Relaxed structures: amorphous Sb26Ge12S37Se25

A learned potential made each cell by melting and quenching, and DFT then relaxed it at 0 K.

A cell of the glass, with its volume free (12 Ge, 37 S, 26 Sb and 25 Se atoms), relaxed in r2SCAN+rVV10:
100
Lattice="14.3514 0 0 0 14.3514 0 0 0 14.3514" pbc="T T T"
S 9.656 6.441 0.016
S 7.999 2.17 0.09
Se 12.114 3.152 0.416
Se 13.23 6.863 0.359
Sb 3.021 8.815 0.528
Sb 10.867 0.778 0.641
S 5.48 8.56 0.674
S 4.685 1.366 1.05
Sb 7.092 10.917 1.364
S 12.754 13.704 1.497
Se 9.414 12.403 1.619
Sb 0.331 0.802 1.716
Se 2.276 6.608 1.726
Sb 11.129 7.592 1.655
Sb 6.945 0.925 1.98
Sb 8.866 3.605 1.952
Sb 3.255 14.131 2.491
S 2.926 9.863 2.849
Sb 12.942 2.852 2.9
S 8.022 9.285 2.943
Se 9.971 1.425 3.018
S 6.787 3.068 3.204
S 11.352 5.555 3.155
S 13.896 8.529 3.239
S 0.4 4.451 3.514
Ge 1.753 8.078 3.514
Se 5.837 6.813 3.754
S 11.14 10.233 3.967
Se 4.929 12.678 3.986
S 1.146 13.028 4.149
Se 3.164 1.765 4.26
Sb 6.319 9.21 4.688
Se 8.184 12.39 5.005
Ge 12.823 9.276 5.059
Ge 11.127 5.799 5.348
Sb 4.253 5.7 5.39
Ge 10.386 11.746 5.444
Sb 2.935 11.767 5.438
S 11.775 13.512 5.431
Ge 1.627 0.459 5.47
Se 8.745 5.312 5.613
Se 2.247 7.452 5.729
S 14.081 1.538 5.907
Sb 0.104 4.038 5.903
S 11.97 3.861 6.066
Se 9.231 1.741 6.358
S 8.129 8.942 6.376
Se 14.236 10.529 6.436
Sb 6.862 2.789 6.485
Se 12.134 7.548 6.582
Se 5.837 0.413 6.838
Ge 7.777 6.919 7.13
Se 2.475 13.584 7.302
Sb 8.208 13.875 7.262
Sb 12.742 12.471 7.429
Se 5.478 6.378 7.579
S 10.717 11.088 7.56
Se 4.938 10.445 8.031
S 7.069 3.435 8.88
Sb 9.325 4.341 8.866
S 2.047 5.475 9.019
S 8.734 6.78 9.109
S 1.431 9.457 9.08
S 12.749 4.811 9.412
S 11.44 1.55 9.564
Sb 3.748 8.671 9.56
S 0.915 2.065 9.766
Ge 5.369 11.496 10.111
Sb 0.059 6.432 10.219
Se 4.72 13.702 10.234
S 7.571 11.291 10.383
Se 7.822 0.786 10.503
Ge 2.048 3.828 10.539
Se 12.612 10.985 10.507
Sb 13.149 2.834 10.837
Ge 0.578 10.576 10.797
S 1.491 12.58 11.048
Se 4.236 3.362 11.244
S 11.434 7.73 11.376
Se 9.193 4.191 11.497
S 4.306 10.074 11.521
Sb 10.006 1.708 11.596
Ge 7.956 13.074 11.663
S 10.112 12.687 12.203
Se 0.785 4.907 12.297
Ge 12.51 9.41 12.288
S 3.565 6.957 12.497
S 0.396 9.201 12.587
Sb 5.98 7.496 12.832
Sb 4.571 14.329 12.882
Sb 11.564 5.76 12.981
Se 0.914 1.038 13.478
Sb 3.923 4.686 13.506
Sb 1.039 12.784 13.462
S 6.719 13.23 13.533
S 6.287 5.225 13.776
S 8.239 9.875 13.783
Ge 9.911 11.315 13.969
S 3.428 12.443 14.061
S 11.893 10.305 14.249

A cell of the glass, with its volume free (12 Ge, 37 S, 26 Sb and 25 Se atoms), relaxed in r2SCAN+rVV10:
100
Lattice="14.2164 0 0 0 14.2164 0 0 0 14.2164" pbc="T T T"
S 7.836 9.075 0.018
S 8.109 14.108 0.051
Sb 12.395 6.163 0.227
S 4.652 0.842 0.283
S 10.906 4.029 0.376
Se 2.384 11.298 0.433
Ge 0.164 10.527 0.49
S 0.101 8.331 1.124
Sb 12.995 2.805 1.214
S 2.528 3.681 1.208
S 10.103 11.336 1.209
S 6.138 11.889 1.269
Sb 8.553 5.8 1.479
Se 3.652 7.761 1.489
Ge 8 10.699 1.575
Sb 5.065 5.576 1.75
Se 10.693 7.529 1.893
S 13.589 5.087 2.057
Se 1.039 0.495 2.204
Sb 9.543 1.989 2.275
S 13.557 11.561 2.283
S 6.823 7.019 2.73
Sb 1.648 12.279 2.892
Sb 2.867 2.128 3.141
S 11.857 1.949 3.208
Sb 5.249 10.592 3.194
Se 8.628 4.116 3.483
Se 8.743 14.139 3.748
Se 7.749 10.237 3.882
S 4.407 4.947 4.05
Sb 2.05 5.663 4.251
S 1.166 3.337 4.443
Se 4.68 12.827 4.44
S 5.753 1.864 5.029
Se 2.807 9.105 4.996
Se 11.782 11.948 5.111
Sb 10.345 8.691 5.472
Sb 11.029 0.191 5.707
Sb 7.129 0.01 5.914
S 11.33 3.823 6.122
Se 1.257 12.547 6.063
Se 8.818 6.703 6.174
S 12.34 7.343 6.167
Sb 0.393 10.098 6.37
Sb 6.613 3.547 6.634
S 2.22 5.781 6.697
Sb 3.935 11.719 6.742
Se 13.418 1.066 6.843
Ge 10.894 5.832 6.918
Sb 3.307 1.426 7.031
Ge 2.99 7.852 6.967
Se 6.545 10.813 6.969
Ge 11.223 11.504 7.38
Se 8.297 1.764 7.519
S 9.853 9.779 7.627
S 10.236 13.432 7.9
Se 5.1 7.311 7.979
S 4.685 13.823 7.96
Sb 12.102 2.818 8.253
Se 4.654 3.2 8.317
S 1.597 9.039 8.273
S 13.923 4.495 8.505
Ge 5.764 9.49 8.709
Se 13.081 10.881 8.707
Sb 0.126 13.432 8.921
S 1.743 1.547 9.031
S 10.671 5.762 9.174
Se 3.931 10.384 9.9
Ge 12.732 5.496 10.087
Sb 8.057 12.781 10.069
Se 7.434 4.137 10.185
S 7.295 9.614 10.398
S 12.769 0.05 10.687
Sb 8.114 6.621 10.699
S 13.469 7.486 10.716
Sb 3.079 0.535 10.851
Se 9.026 0.921 10.896
Sb 1.62 6.827 10.995
Se 1.747 12.527 11.039
S 6.026 12.875 11.554
Se 9.809 11.741 11.73
S 12.646 4.082 11.783
Sb 5.534 10.48 11.946
S 4.184 3.68 12.01
Ge 10.297 3.901 12.195
Ge 6.26 4.474 12.225
S 2.258 8.794 12.346
S 9.853 6.263 12.404
S 6.208 6.679 12.359
Se 1.473 1.86 12.477
Sb 6.583 1.169 12.844
Se 13.071 10.852 12.782
Sb 13.809 13.468 12.756
Ge 9.793 13.893 12.781
S 1.333 5.632 13.186
Ge 3.368 2.473 13.743
S 11.6 0.249 13.882
S 7.335 3.428 13.863
Sb 10.263 9.318 14.006
Ge 1.883 7.547 14.159

A cell of the glass, with its volume free (12 Ge, 37 S, 26 Sb and 25 Se atoms), relaxed in r2SCAN+rVV10:
100
Lattice="14.1742 0 0 0 14.1742 0 0 0 14.1742" pbc="T T T"
S 12.201 3.649 0.113
Sb 0.438 3.71 0.45
Ge 12.966 9.98 0.565
S 13.117 12.238 0.793
Se 9.915 14.17 0.936
Sb 4.214 2.212 1.033
Se 0.777 1.144 1.092
Sb 7.09 8.718 1.065
S 10.914 9.215 1.124
S 2.744 12.341 1.117
S 7.828 11.25 1.357
S 4.86 9.624 1.559
S 6.56 2.66 1.656
S 5.991 6.096 1.742
S 2.505 6.676 1.664
S 13.228 6.45 2.015
S 0.53 9.83 1.952
Se 9.882 5.692 2.328
Sb 4.798 12.818 2.437
Ge 11.37 7.575 2.602
Sb 9.835 12.166 2.656
Sb 12.121 1.581 2.851
S 3.779 0.859 3.066
Ge 4.141 6.16 3.102
Ge 7.747 6.267 3.239
Sb 0.788 7.733 3.219
S 7.794 8.466 3.477
S 3.728 4.039 3.708
S 10.053 2.557 3.901
Sb 5.872 2.743 4.05
S 8.262 13.483 4.054
Se 14.082 2.806 4.231
S 11.746 8.88 4.347
S 3.786 11.559 4.293
S 11.774 13.837 4.481
S 4.091 7.63 4.767
Ge 9.789 0.625 5.008
Se 7.309 4.797 4.989
Sb 12.192 4.648 5.108
Se 7.047 10.407 5.715
S 13.907 6.215 6.036
S 2.186 0.239 6.062
Ge 5.13 11.807 6.062
S 5.586 13.969 6.112
S 10.241 6.364 6.189
S 0.002 10.794 6.507
S 10.509 11.661 6.539
Sb 14.056 1.051 6.563
Sb 12.171 7.861 6.63
Sb 4.014 6.137 6.782
Se 9.014 1.297 7.178
Se 4.868 2.841 7.359
Se 12.002 3.373 7.356
S 6.327 6.655 7.44
Ge 8.589 10.803 7.455
Se 3.994 10.566 7.69
Ge 2.976 1.454 7.781
Ge 12.494 11.522 7.757
Sb 1.724 11.884 8.141
Se 0.998 2.611 8.332
Sb 10.132 4.937 8.314
Se 2.631 7.712 8.29
S 8.883 8.792 8.348
Sb 6.06 0.687 8.374
S 13.237 13.406 8.654
Sb 9.898 13.719 9.019
Sb 6.523 8.351 9.162
Se 7.754 12.206 9.16
S 3.836 0.116 9.356
Se 11.784 6.556 9.5
S 11.845 10.255 9.461
Sb 1.639 5.708 9.761
Se 1.41 10.154 10.075
S 3.899 4.786 10.255
Se 7.959 6.511 10.494
S 10.882 3.315 10.665
S 8.858 0.269 11.143
Se 6.982 3.114 11.102
Sb 13.464 11.2 11.114
Sb 10.057 8.077 11.243
Se 1.668 13.327 11.942
Sb 12.271 4.96 12.038
S 1.446 6.53 12.034
Se 12.339 0.548 12.181
Sb 9.194 2.48 12.221
Se 1.066 2.987 12.168
Se 7.737 9.529 12.197
Se 4.76 11.355 12.277
Se 4.981 7.809 12.39
Sb 6.882 5.198 12.592
Sb 3.819 5.489 12.598
Se 13.408 9.046 12.617
S 10.519 11.406 12.699
Ge 0.404 0.859 12.95
Sb 8.114 11.895 13.034
Se 10.413 6.34 13.157
Ge 3.559 13.074 13.356
S 5.085 0.485 13.612
Sb 3.481 9.511 13.672
Ge 11.514 13.113 13.695

A cell of the glass, with its volume free (12 Ge, 37 S, 26 Sb and 25 Se atoms), relaxed in r2SCAN+rVV10:
100
Lattice="14.2647 0 0 0 14.2647 0 0 0 14.2647" pbc="T T T"
Sb 14.101 13.549 0.047
Se 12.804 11.211 0.113
S 2.122 12.671 0.13
Ge 7.982 13.062 0.219
S 5.807 12.694 0.542
Se 11.589 1.864 0.57
S 0.528 3.935 1.227
S 5.054 4.17 1.193
Ge 14.233 9.652 1.244
Sb 10.447 4.859 1.461
S 4.226 9.88 1.511
S 13.085 7.753 1.648
S 7.796 9.997 2.242
Ge 5.916 11.132 2.201
Se 9.169 13.473 2.23
Ge 10.073 1.446 2.376
S 8.799 3.315 2.495
Se 2.309 6.998 2.468
Sb 2.372 12.55 2.577
S 0.523 14.197 2.847
Sb 5.574 2.414 2.907
Se 9.589 6.9 2.924
Sb 4.652 7.824 2.882
S 3.275 1.659 3.128
Sb 2.037 3.862 3.225
Ge 11.575 8.197 3.228
S 11.028 10.364 3.3
Se 0.785 10.523 3.292
Sb 13.641 2.658 3.794
S 11.001 1.231 4.294
Se 5.754 12.047 4.368
Se 5.821 4.449 4.519
Se 12.559 4.886 4.563
Sb 8.047 10.758 4.654
S 3.798 8.926 4.975
Sb 1.494 7.768 5.183
Sb 14.198 13.599 5.184
S 12.548 8.067 5.262
Sb 12.303 10.509 5.441
S 7.324 8.504 5.531
S 2.31 13.058 5.601
Sb 10.305 4.132 5.71
Se 14.261 1.723 6.171
Se 1.944 5.388 6.215
S 5.654 0.96 6.365
Sb 5.141 3.386 6.792
Se 11.322 13.953 6.826
Sb 8.091 0.896 6.94
Sb 5.389 8.929 6.942
Se 10.019 6.439 7.032
S 10.409 10.175 6.986
S 7.905 12.592 7.274
S 7.453 3.804 7.601
Se 1.855 8.743 7.776
Ge 10.056 12.226 7.77
Ge 2.116 13.153 7.833
S 11.181 3.228 7.878
Se 5.165 6.528 7.928
Ge 2.754 6.621 8.07
Se 3.998 11.747 8.144
Se 0.1 12.054 8.422
S 2.536 0.908 8.614
Ge 11.215 5.31 8.679
S 13.269 6.241 8.856
Sb 12.633 13.995 9.109
Sb 4.858 0.309 9.342
Se 8.136 0.744 9.54
S 14.168 2.842 9.834
S 10.406 8.77 9.835
S 10.852 12.409 9.892
Sb 7.41 3.182 10.007
S 4.979 2.687 10.135
Se 2.485 5.569 10.164
Ge 0.177 5.025 10.303
Se 6.668 11.015 10.375
Ge 4.323 11.457 10.498
S 10.225 5.187 10.719
S 13.934 9.085 10.72
S 11.169 1.794 11.232
S 3.329 9.614 11.22
Ge 9.968 7.3 11.403
Sb 11.794 9.88 11.623
Se 3.878 13.468 11.602
S 14.062 13.94 11.801
Se 7.56 7.711 11.864
Sb 13.509 2.142 12.075
Sb 1.151 10.52 12.064
S 5.584 5.114 12.306
S 13.896 5.301 12.465
Se 2.553 2.713 12.799
Sb 6.798 10.154 12.792
Sb 10.645 0.207 12.989
S 11.173 7.909 13.122
Se 8.116 0.746 13.151
Sb 5.068 2.911 13.291
S 8.904 11.293 13.381
S 9.012 4.909 13.675
Sb 1.798 5.042 13.724
Se 1.55 8.808 13.998
Sb 6.962 6.149 14.062

A cell of the glass, with its volume free (12 Ge, 37 S, 26 Sb and 25 Se atoms), relaxed in r2SCAN+rVV10:
100
Lattice="14.2552 0 0 0 14.2552 0 0 0 14.2552" pbc="T T T"
S 1.803 12.998 0.127
S 3.835 7.872 0.324
Sb 9.624 9.053 0.611
Sb 0.973 1.006 0.783
Sb 0.388 6.891 0.814
Se 12.668 11.001 0.764
Se 12.124 6.369 0.913
Se 1.687 4.556 1
S 7.563 7.743 1.037
S 8.943 11.403 1.203
Se 10.913 0.308 1.307
Ge 7.494 3.605 1.364
S 5.693 4.925 1.577
S 5.371 12.468 1.56
S 1.985 10.055 1.836
Ge 10.912 12.252 1.855
Se 3.23 1.534 2.078
S 6.915 1.57 2.129
S 9.275 4.623 2.194
Ge 0.065 11.074 2.484
Ge 8.53 6.711 2.764
Se 12.559 3.371 3.1
Se 10.236 8.203 3.243
Ge 1.918 5.207 3.263
S 0.444 6.874 3.283
S 0.273 13.132 3.31
Sb 3.717 12.344 3.467
Sb 11.806 0.926 3.807
Ge 5.547 5.066 3.821
S 3.712 6.34 3.995
Se 4.473 9.928 4.076
Se 10.976 11.904 4.191
S 9.462 1.538 4.383
Se 13.877 9.869 4.462
Sb 8.487 12.78 4.468
S 1.532 3.514 4.638
Se 7.223 6.461 4.73
Se 5.378 2.976 4.884
S 7.948 10.493 5.303
Se 5.408 13.296 5.304
Sb 12.942 4.085 5.539
Ge 5.84 10.993 5.699
Sb 13.955 12.159 5.694
Sb 12.001 6.841 5.776
S 10.487 4.834 5.991
S 2.104 12.11 6.262
Sb 3.345 3.699 6.398
Ge 9.812 1.098 6.537
Sb 4.552 8.005 6.693
S 2.558 1.432 6.845
Se 12.09 1.173 6.922
S 8.92 13.326 6.85
Se 2.031 8.164 7.188
S 9.748 8.649 7.716
S 8.723 2.551 7.848
S 13.73 10.172 7.83
Se 5.181 10.257 7.892
Se 12.913 6.522 8.239
Sb 1.987 10.582 8.179
S 5.388 6.298 8.337
Sb 10.796 3.856 8.4
Sb 6.246 0.638 8.465
Ge 10.861 7.315 9.079
S 5.038 2.705 9.16
Se 1.936 5.158 9.199
S 13.972 13.568 9.167
Sb 2.998 1.327 9.285
S 4.347 13.526 9.321
Sb 12.686 11.492 9.63
S 9.546 5.561 9.656
S 8.159 11.379 9.695
Se 13.939 2.877 10.032
Ge 3.886 6.215 9.969
Sb 8.458 8.956 9.994
Sb 10.002 14.101 10.175
Se 7.566 0.535 10.728
Se 3.649 8.445 10.804
S 10.791 8.585 10.934
S 10.535 2.077 11.185
Sb 0.979 13.233 11.28
S 0.09 10.929 11.387
Sb 0.93 4.577 11.564
S 13.611 6.53 11.65
Ge 12.665 2.006 11.813
S 4.601 5.194 11.824
Sb 7.723 11.857 12.095
Se 10.19 12.724 12.381
Se 4.036 11.16 12.524
Sb 5.311 7.49 12.646
S 7.923 9.509 12.696
Sb 11.692 5.49 12.776
Se 13.25 14.171 12.776
Se 5.105 0.463 12.938
S 1.955 1.92 12.938
S 7.836 3.028 13.485
S 12.884 3.409 13.531
Sb 2.255 9.497 13.637
Sb 4.003 2.626 14.146
Ge 4.029 12.896 14.123
Sb 7.612 0.676 14.213

A cell of the glass, with its volume free (12 Ge, 37 S, 26 Sb and 25 Se atoms), relaxed in r2SCAN+rVV10:
100
Lattice="14.1499 0 0 0 14.1499 0 0 0 14.1499" pbc="T T T"
S 5.547 11.939 0.003
S 13.11 7.109 0.241
Sb 10.776 8.167 0.254
S 11.1 13.905 0.655
S 14.09 1.228 0.785
Sb 1.83 2.866 0.929
S 11.572 10.397 0.913
S 7.905 9.131 1.077
Sb 3.738 13.529 1.087
Se 8.585 5.432 1.241
Ge 6.915 7.14 1.384
S 11.937 3.932 1.657
S 2.874 6.492 1.861
Ge 7.54 0.281 1.978
Sb 6.324 10.879 2.045
Se 5.274 3.595 2.249
Se 0.266 9.101 2.507
Se 8.553 12.311 2.487
S 5.498 0.192 2.839
Ge 0.212 0.534 2.898
S 8.799 1.911 2.921
Sb 11.987 5.956 3.053
S 13.449 12.634 3.059
Ge 4.418 5.576 3.176
Se 2.456 0.977 3.344
Sb 7.666 4.117 3.344
Se 3.19 11.319 3.312
Ge 1.41 7.257 3.389
S 6.088 7.07 3.481
Se 0.229 5.276 3.87
S 13.283 2.029 4.164
S 9.678 7.875 4.469
Sb 1.196 10.267 4.661
Se 10.727 4.513 4.823
S 10.64 14.045 4.852
Ge 12.418 12.722 5.073
S 3.601 5.2 5.229
S 2.338 8.145 5.198
Sb 4.064 12.867 5.215
Sb 9.394 10.085 5.453
Se 6.385 11.676 5.547
Se 12.012 10.465 5.59
Sb 4.01 2.835 5.813
Ge 13.964 1.411 6.185
Sb 10.358 6.525 6.463
S 14.042 13.349 6.513
S 8.625 2.254 6.573
S 12.937 7.371 6.705
S 5.321 8.24 6.654
Ge 10.43 0.927 6.844
S 7.629 5.67 6.841
S 3.123 11.311 7.009
Sb 0.27 5.26 7.055
Ge 5.159 10.415 7.121
Se 1.766 2.403 7.178
Se 12.252 2.355 7.52
S 9.069 9.176 7.752
Se 4.794 3.954 8.062
Se 5.953 0.104 8.198
Sb 7.128 7.704 8.229
S 10.054 13.42 8.269
Sb 8.099 3.841 8.555
Sb 2.45 6.586 8.637
Se 1.223 8.95 8.671
S 11.989 10.185 8.998
Se 10.446 4.814 9.117
Sb 13.045 7.939 9.211
S 5.834 10.476 9.222
Sb 8.345 0.577 9.498
Sb 2.24 13.814 9.505
Se 0.523 5.208 9.701
Ge 5.787 12.623 9.871
Sb 4.262 2.373 10.122
S 0.331 12.261 10.184
Se 1.083 1.419 10.944
Sb 11.793 3.309 10.867
S 3.953 7.913 10.873
S 7.172 5.684 11.055
Se 7.815 12.746 11.069
S 6.423 2.199 11.209
Ge 11.843 10.162 11.202
Se 3.918 12.889 11.308
Sb 1.62 10.455 11.409
S 10.321 1.4 11.541
S 3.73 4.357 11.505
Sb 6.15 7.936 11.685
S 11.418 12.224 11.808
Se 10.149 8.656 11.904
S 13.704 9.178 11.996
Sb 13.915 13.68 12.37
S 11.018 4.91 12.532
Sb 5.916 4.235 12.639
Se 0.517 4.066 12.99
Se 1.344 12.061 13.633
Se 3.646 1.578 13.713
S 7.604 0.682 13.939
Se 5.166 6.99 13.939
Sb 9.958 11.894 13.914
Sb 9.852 1.74 14.038
Ge 12.727 4.945 13.976
